Relaxed surfaces of TaPd6Cu5 (Cmmm)

Miller indices refer to the conventional cell with roughly a = 4.0 Å, b = 11.9 Å, c = 7.1 Å. A slab's termination, or an adsorbate's site, needn't be the most stable one. Unless it was free, the lattice is the bulk crystal's, which may come from another functional.

A (132) slab (20 Cu, 24 Pd and 4 Ta atoms), relaxed in RPBE:
48
Lattice="8.5444 0 0 -2.8152 9.1635 0 0 0 21.6196" pbc="T T F"
Pd -1.454 6.066 7.318
Pd 4.247 1.69 7.394
Pd 4.251 6.122 7.398
Pd 1.406 1.606 7.472
Pd 7.067 1.692 7.51
Cu 2.783 3.908 7.504
Pd 1.398 6.204 7.481
Cu 5.711 8.402 7.495
Cu -0.042 8.453 7.459
Cu 2.838 8.478 7.474
Cu 0.028 3.881 7.591
Ta 5.664 3.937 7.738
Cu -0.088 6.717 9.549
Cu 5.728 6.695 9.533
Ta 2.814 2.12 9.63
Cu 2.835 6.713 9.58
Pd 1.394 9.013 9.644
Cu -0.047 2.132 9.694
Cu 5.66 2.097 9.744
Pd -1.437 9.015 9.72
Pd 4.274 8.984 9.687
Pd 1.417 4.436 9.788
Pd 4.235 4.441 9.821
Pd 7.103 4.415 9.813
Pd -1.467 7.121 11.832
Pd 1.392 7.142 11.806
Pd 4.26 7.116 11.798
Cu 2.812 0.261 11.926
Cu 5.651 0.297 11.876
Pd 1.388 2.542 11.9
Pd 4.221 2.573 11.932
Ta -0.048 0.274 11.989
Pd 7.101 2.544 11.975
Cu 5.66 4.844 12.039
Cu 0.039 4.84 12.071
Cu 2.767 4.862 12.086
Ta 2.831 7.62 13.881
Cu -0.078 7.676 14.029
Pd 4.244 0.701 14.109
Pd 1.36 0.787 14.148
Cu 5.657 3.079 14.146
Cu 2.784 3.155 14.125
Pd -1.448 5.353 14.139
Cu 5.712 7.649 14.115
Pd 7.063 0.703 14.226
Cu -0.008 3.104 14.16
Pd 4.244 5.435 14.222
Pd 1.405 5.491 14.302

A (132) slab with CO added as an adsorbate (1 C, 20 Cu, 1 O, 24 Pd and 4 Ta atoms), relaxed in RPBE with the first 24 atoms held:
50
Lattice="8.5444 0 0 -2.8152 9.1635 0 0 0 21.6196" pbc="T T F"
Pd 4.247 1.69 6.144
Pd -1.454 6.066 6.068
Pd 4.251 6.122 6.148
Pd 1.406 1.606 6.222
Pd 1.398 6.204 6.231
Cu 5.711 8.402 6.245
Cu -0.042 8.453 6.209
Cu 2.838 8.478 6.224
Pd 7.067 1.692 6.26
Cu 0.028 3.881 6.341
Cu 2.783 3.908 6.254
Ta 5.664 3.937 6.488
Cu -0.088 6.717 8.299
Cu 2.835 6.713 8.33
Cu 5.728 6.695 8.283
Cu -0.047 2.132 8.444
Ta 2.814 2.12 8.38
Pd 1.394 9.013 8.394
Pd 4.274 8.984 8.437
Cu 5.66 2.097 8.494
Pd 1.417 4.436 8.538
Pd -1.437 9.015 8.47
Pd 4.235 4.441 8.571
Pd 7.103 4.415 8.563
Pd 4.269 7.12 10.542
Pd 1.39 2.545 10.645
Pd -1.464 7.125 10.578
Pd 1.389 7.142 10.555
Ta -0.045 0.264 10.731
Cu 2.816 0.269 10.675
Cu 5.643 0.276 10.652
Pd 7.103 2.535 10.714
Pd 4.227 2.572 10.681
Cu 0.031 4.838 10.807
Cu 5.67 4.849 10.779
Cu 2.767 4.872 10.829
Ta 2.834 7.605 12.716
Cu -0.075 7.709 12.763
Pd 1.346 0.809 12.897
Pd 4.211 0.811 12.906
Cu -0.019 3.127 12.9
Cu 5.681 3.122 12.873
Cu 2.766 3.173 12.861
Pd -1.445 5.387 12.884
Pd 4.246 5.427 12.949
Cu 5.7 7.668 12.862
Pd 7.072 0.781 12.976
Pd 1.384 5.483 13.026
C 2.593 8.877 14.459
O 5.363 0.109 15.572

A (132) slab with CO added as an adsorbate (1 C, 20 Cu, 1 O, 24 Pd and 4 Ta atoms), relaxed in RPBE with the first 24 atoms held:
50
Lattice="8.5444 0 0 -2.8152 9.1635 0 0 0 21.6196" pbc="T T F"
Pd 4.247 1.69 6.144
Pd -1.454 6.066 6.068
Pd 4.251 6.122 6.148
Pd 1.406 1.606 6.222
Pd 1.398 6.204 6.231
Cu 5.711 8.402 6.245
Cu -0.042 8.453 6.209
Cu 2.838 8.478 6.224
Pd 7.067 1.692 6.26
Cu 0.028 3.881 6.341
Cu 2.783 3.908 6.254
Ta 5.664 3.937 6.488
Cu -0.088 6.717 8.299
Cu 2.835 6.713 8.33
Cu 5.728 6.695 8.283
Cu -0.047 2.132 8.444
Ta 2.814 2.12 8.38
Pd 1.394 9.013 8.394
Pd 4.274 8.984 8.437
Cu 5.66 2.097 8.494
Pd 1.417 4.436 8.538
Pd -1.437 9.015 8.47
Pd 4.235 4.441 8.571
Pd 7.103 4.415 8.563
Cu 5.644 0.301 10.622
Pd 1.384 2.53 10.641
Pd -1.464 7.108 10.578
Pd 1.383 7.134 10.553
Pd 4.247 7.107 10.562
Ta -0.057 0.264 10.737
Cu 2.804 0.26 10.673
Pd 7.093 2.544 10.735
Pd 4.224 2.58 10.695
Cu 0.017 4.83 10.822
Cu 2.773 4.853 10.819
Cu 5.679 4.858 10.762
Ta 2.807 7.653 12.633
Cu -0.089 7.685 12.772
Pd 4.227 0.719 12.854
Pd 1.345 0.779 12.904
Cu 0.024 3.099 12.898
Cu 2.724 3.147 12.865
Cu 5.684 7.66 12.85
Pd 7.05 0.715 12.975
Cu 5.659 3.064 12.962
Pd -1.459 5.344 12.984
Pd 4.261 5.386 12.986
Pd 1.407 5.505 13.002
C 5.673 4.709 14.378
O 5.735 4.629 15.555

A (132) slab with CO added as an adsorbate (1 C, 20 Cu, 1 O, 24 Pd and 4 Ta atoms), relaxed in RPBE with the first 24 atoms held:
50
Lattice="8.5444 0 0 -2.8152 9.1635 0 0 0 21.6196" pbc="T T F"
Pd 4.247 1.69 6.144
Pd -1.454 6.066 6.068
Pd 4.251 6.122 6.148
Pd 1.406 1.606 6.222
Pd 1.398 6.204 6.231
Cu 5.711 8.402 6.245
Cu -0.042 8.453 6.209
Cu 2.838 8.478 6.224
Pd 7.067 1.692 6.26
Cu 0.028 3.881 6.341
Cu 2.783 3.908 6.254
Ta 5.664 3.937 6.488
Cu -0.088 6.717 8.299
Cu 2.835 6.713 8.33
Cu 5.728 6.695 8.283
Cu -0.047 2.132 8.444
Ta 2.814 2.12 8.38
Pd 1.394 9.013 8.394
Pd 4.274 8.984 8.437
Cu 5.66 2.097 8.494
Pd 1.417 4.436 8.538
Pd -1.437 9.015 8.47
Pd 4.235 4.441 8.571
Pd 7.103 4.415 8.563
Cu 5.65 0.313 10.6
Pd 1.387 2.538 10.647
Pd -1.464 7.124 10.586
Pd 1.394 7.135 10.583
Pd 4.256 7.112 10.573
Ta -0.05 0.265 10.729
Cu 2.818 0.26 10.669
Pd 7.106 2.549 10.708
Pd 4.225 2.583 10.675
Cu 0.04 4.837 10.811
Cu 5.662 4.846 10.786
Cu 2.764 4.861 10.831
Ta 2.837 7.699 12.705
Pd 4.236 0.736 12.837
Cu -0.068 7.672 12.785
Pd 1.361 0.775 12.896
Cu -0.01 3.097 12.899
Cu 2.774 3.112 12.852
Cu 5.678 3.079 12.879
Pd -1.446 5.351 12.892
Cu 5.705 7.641 12.869
Pd 7.079 0.737 12.963
Pd 4.254 5.371 12.988
Pd 1.375 5.421 13.07
C 2.839 6.413 14.46
O 2.858 6.076 15.599

A (132) slab with CO added as an adsorbate (1 C, 20 Cu, 1 O, 24 Pd and 4 Ta atoms), relaxed in RPBE with the first 24 atoms held:
50
Lattice="8.5444 0 0 -2.8152 9.1635 0 0 0 21.6196" pbc="T T F"
Pd 4.247 1.69 6.144
Pd -1.454 6.066 6.068
Pd 4.251 6.122 6.148
Pd 1.406 1.606 6.222
Pd 1.398 6.204 6.231
Cu 5.711 8.402 6.245
Cu -0.042 8.453 6.209
Cu 2.838 8.478 6.224
Pd 7.067 1.692 6.26
Cu 0.028 3.881 6.341
Cu 2.783 3.908 6.254
Ta 5.664 3.937 6.488
Cu -0.088 6.717 8.299
Cu 2.835 6.713 8.33
Cu 5.728 6.695 8.283
Cu -0.047 2.132 8.444
Ta 2.814 2.12 8.38
Pd 1.394 9.013 8.394
Pd 4.274 8.984 8.437
Cu 5.66 2.097 8.494
Pd 1.417 4.436 8.538
Pd -1.437 9.015 8.47
Pd 4.235 4.441 8.571
Pd 7.103 4.415 8.563
Cu 5.652 0.299 10.617
Pd 1.386 2.552 10.645
Pd -1.458 7.105 10.584
Pd 1.388 7.135 10.557
Pd 4.27 7.112 10.552
Ta -0.045 0.275 10.735
Cu 2.809 0.265 10.669
Pd 7.104 2.544 10.715
Pd 4.228 2.588 10.675
Cu -0.008 4.843 10.847
Cu 5.708 4.848 10.809
Cu 2.759 4.862 10.829
Ta 2.827 7.641 12.626
Pd 4.247 0.729 12.845
Cu -0.062 7.71 12.768
Pd 1.361 0.803 12.897
Cu 0.006 3.108 12.898
Cu 5.648 3.086 12.879
Cu 2.778 3.162 12.861
Cu 5.699 7.679 12.853
Pd 7.058 0.725 12.972
Pd 1.415 5.516 13.045
Pd 4.226 5.451 12.954
Pd -1.45 5.394 13.055
C -1.533 5.38 14.966
O -1.574 5.367 16.12
